Relaxed structures: I4/mmm Pt2Si(100) on Pmmn Cu3Sn(001)

3 cells of Pt2Si(100) on 3 of Cu3Sn(001), with [011] along [110]; the film is strained by +3.2% and −3.4% in the plane and +0.4% along its normal. The learned potential PET-MAD placed the film on the substrate, for up to three pairs of terminations. DFT then relaxed up to 6 Å on each side of the interface, with the rest of the substrate held and the rest of the film rigid, and the same atoms of each slab alone.

The interface (54 Cu, 36 Pt, 18 Si and 18 Sn atoms), relaxed in r2SCAN+rVV10:
126
Lattice="4.282 5.4595 0 -8.5639 5.4595 0 0 0 38.4" pbc="T T F"
Sn -6.424 5.46 6.968
Sn -2.142 5.46 6.968
Sn 2.14 5.46 6.968
Cu -2.141 2.728 7.372
Cu 2.141 2.729 7.372
Cu -2.141 8.188 7.372
Cu 0.002 1.388 7.892
Cu -4.282 4.071 7.894
Cu 0 4.071 7.894
Cu -4.28 6.847 7.892
Cu 0.002 6.847 7.892
Cu -4.282 9.53 7.894
Cu -6.423 4.147 9.415
Cu -2.141 4.147 9.415
Cu 2.141 4.147 9.415
Cu -6.423 6.771 9.416
Cu -2.141 6.771 9.416
Cu 2.141 6.772 9.416
Cu -0.001 0.001 10.037
Cu -4.283 5.46 10.037
Cu -0.001 5.46 10.037
Sn -4.28 2.73 10.27
Sn 0.002 2.73 10.27
Sn -4.28 8.189 10.27
Sn -6.423 5.459 11.774
Sn -2.141 5.46 11.774
Sn 2.141 5.46 11.774
Cu -2.141 2.73 11.96
Cu 2.141 2.73 11.96
Cu -2.141 8.189 11.96
Cu 0 1.378 12.652
Cu -4.282 4.081 12.652
Cu 0 4.081 12.652
Cu -4.282 6.838 12.652
Cu 0 6.838 12.652
Cu -4.282 9.541 12.652
Cu -6.423 4.108 14.138
Cu -2.141 4.108 14.138
Cu 2.141 4.108 14.138
Cu -6.423 6.811 14.138
Cu -2.141 6.811 14.138
Cu 2.141 6.811 14.138
Cu -8.544 5.456 14.847
Cu -4.295 5.463 14.792
Cu -0.02 5.467 14.776
Sn -0.013 2.733 15.02
Sn -4.265 8.195 15.056
Sn -0.012 8.189 15.088
Sn 2.11 5.464 16.447
Sn -2.161 5.499 16.504
Sn -6.386 5.376 16.571
Cu -2.131 2.745 16.84
Cu -6.43 8.166 16.763
Cu -2.189 8.19 17.054
Cu 0.038 1.264 17.304
Cu 0.007 4.197 17.305
Cu -4.3 6.755 17.333
Cu -4.324 9.65 17.418
Cu -4.296 3.979 17.52
Cu -0.04 6.872 17.485
Cu 2.201 6.522 18.79
Cu -2.118 4.376 18.863
Cu 2.103 4.06 18.959
Cu -6.461 6.754 18.97
Cu -6.355 4.226 19.175
Cu -1.968 6.931 19.25
Sn -0.144 2.712 19.409
Cu -4.188 5.538 19.514
Sn -4.293 8.138 19.497
Cu -0.033 5.413 19.603
Cu 4.237 5.438 19.837
Sn -3.744 2.642 19.915
Pt 1.897 5.791 21.253
Si -6.701 5.936 21.329
Pt -2.168 5.246 21.413
Pt -6.088 8.28 21.502
Pt -4.931 4.301 21.639
Si -1.551 7.486 21.718
Pt -3.34 9.126 21.703
Si 0.076 4.327 21.8
Pt -0.1 1.862 21.857
Si -1.992 1.286 23.482
Si -3.485 4.777 23.542
Pt -5.612 6.239 23.532
Pt 0.077 7.897 23.527
Pt -1.348 3.598 23.602
Pt 1.649 4.445 23.645
Pt -2.849 7.096 23.64
Si -4.855 8.543 23.61
Pt -8.377 5.384 23.678
Pt -4.874 4.449 25.542
Pt -0.628 1.714 25.556
Si 0.126 3.986 25.564
Pt -2.046 5.321 25.58
Si -7 5.799 25.583
Pt 0.844 6.269 25.559
Si -1.286 7.602 25.562
Pt -6.296 8.081 25.573
Pt -3.424 8.95 25.589
Pt -1.29 3.548 27.541
Pt 1.537 4.416 27.54
Si -3.445 4.893 27.547
Pt -5.6 6.235 27.54
Si 2.264 6.713 27.547
Pt -2.718 7.188 27.541
Pt 0.11 8.055 27.54
Si -4.873 8.532 27.547
Pt -4.145 10.827 27.541
Pt -0.58 1.697 29.482
Pt -4.885 4.443 29.482
Pt -2.007 5.337 29.482
Pt 0.825 6.263 29.482
Pt -6.312 8.083 29.482
Pt -3.434 8.976 29.482
Si 0.125 3.981 29.615
Si -7.012 5.801 29.615
Si -1.302 7.621 29.615
Pt -4.069 2.614 31.438
Pt -1.387 3.53 31.438
Pt 1.64 4.434 31.438
Pt -5.497 6.254 31.438
Pt -2.814 7.169 31.438
Pt -4.242 10.809 31.438
Si -3.444 4.893 31.497
Si 2.266 6.713 31.497
Si -4.871 8.533 31.497

The strained slab of I4/mmm Pt2Si(100) alone (36 Pt and 18 Si atoms), relaxed in r2SCAN+rVV10:
54
Lattice="4.282 5.4595 0 -8.5639 5.4595 0 0 0 23.04" pbc="T T F"
Si 0.101 3.992 6.538
Si -7.033 5.813 6.538
Si -1.325 7.632 6.538
Pt -0.502 1.713 6.633
Pt -5 4.451 6.633
Pt -1.933 5.353 6.633
Pt 0.704 6.269 6.634
Pt -6.431 8.091 6.633
Pt -3.354 8.994 6.634
Si -3.466 4.902 8.478
Si 2.243 6.721 8.476
Si -4.894 8.542 8.476
Pt -1.33 3.532 8.573
Pt 1.533 4.452 8.573
Pt -5.603 6.272 8.573
Pt -2.757 7.171 8.573
Pt 0.106 8.092 8.573
Pt -4.184 10.811 8.573
Pt -0.622 1.692 10.522
Si 0.102 3.992 10.529
Pt -4.885 4.472 10.523
Pt -2.049 5.331 10.523
Si -7.035 5.812 10.529
Pt 0.825 6.292 10.523
Si -1.326 7.631 10.529
Pt -6.311 8.112 10.522
Pt -3.476 8.971 10.523
Pt -1.312 3.558 12.501
Pt 1.515 4.426 12.501
Si -3.467 4.903 12.508
Pt -5.622 6.246 12.501
Si 2.242 6.723 12.508
Pt -2.74 7.198 12.501
Pt 0.088 8.066 12.501
Si -4.894 8.543 12.508
Pt -4.167 10.838 12.501
Pt -0.602 1.707 14.443
Pt -4.906 4.454 14.443
Pt -2.029 5.347 14.443
Pt 0.803 6.274 14.443
Pt -6.334 8.094 14.443
Pt -3.456 8.986 14.443
Si 0.103 3.991 14.576
Si -7.034 5.811 14.576
Si -1.324 7.631 14.576
Pt -4.091 2.624 16.398
Pt -1.409 3.54 16.399
Pt 1.618 4.444 16.398
Pt -5.518 6.264 16.398
Pt -2.836 7.18 16.399
Pt -4.263 10.819 16.399
Si -3.466 4.904 16.458
Si 2.244 6.723 16.458
Si -4.893 8.543 16.458
